Relaxed structures from a DFT study of gaseous Cr(acac); name: (acetylacetonato)chromium

They can include metastable forms and fragments. An ion may have rearranged or come apart. Learned potentials proposed many of the starting structures.

The neutral form of Cr(acac) (5 C, 1 Cr, 7 H and 2 O atoms, sextet), relaxed in ωB97X-D3(BJ):
15
pbc="F F F"
Cr -2.084 1.099 -1.77
C 0.583 2.016 1.445
C -0.163 1.284 0.349
O -1.019 1.989 -0.277
C 0.152 -0.08 0.129
C -0.379 -0.996 -0.812
C 0.163 -2.41 -0.81
O -1.281 -0.772 -1.683
H -0.147 2.407 2.17
H 1.099 2.883 1.004
H 1.313 1.383 1.967
H 0.922 -0.487 0.785
H -0.671 -3.108 -0.64
H 0.938 -2.574 -0.049
H 0.574 -2.633 -1.806

The cation of Cr(acac) (5 C, 1 Cr, 7 H and 2 O atoms, charge +1, quintet), relaxed in ωB97X-D3(BJ):
15
pbc="F F F"
Cr 2.733 -0.385 0.615
C -0.521 -2.192 -1.234
C 0.256 -1.154 -0.491
O 1.501 -1.453 -0.271
C -0.337 0.047 -0.074
C 0.319 1.072 0.622
C -0.394 2.321 1.028
O 1.572 1.019 0.963
H -1.568 -1.9 -1.382
H -0.043 -2.364 -2.212
H -0.474 -3.142 -0.679
H -1.39 0.195 -0.31
H 0.12 3.187 0.582
H -1.446 2.317 0.721
H -0.326 2.433 2.122

The anion of Cr(acac) (5 C, 1 Cr, 7 H and 2 O atoms, charge -1, septet), relaxed in ωB97X-D3(BJ):
15
pbc="F F F"
Cr -2.269 1.206 -1.949
C 0.581 2.033 1.453
C -0.138 1.245 0.362
O -0.996 1.884 -0.296
C 0.217 -0.116 0.187
C -0.347 -0.988 -0.777
C 0.159 -2.426 -0.818
O -1.236 -0.699 -1.616
H -0.167 2.432 2.156
H 1.089 2.895 0.993
H 1.317 1.43 2.006
H 0.985 -0.525 0.848
H -0.693 -3.108 -0.667
H 0.931 -2.634 -0.061
H 0.569 -2.631 -1.82
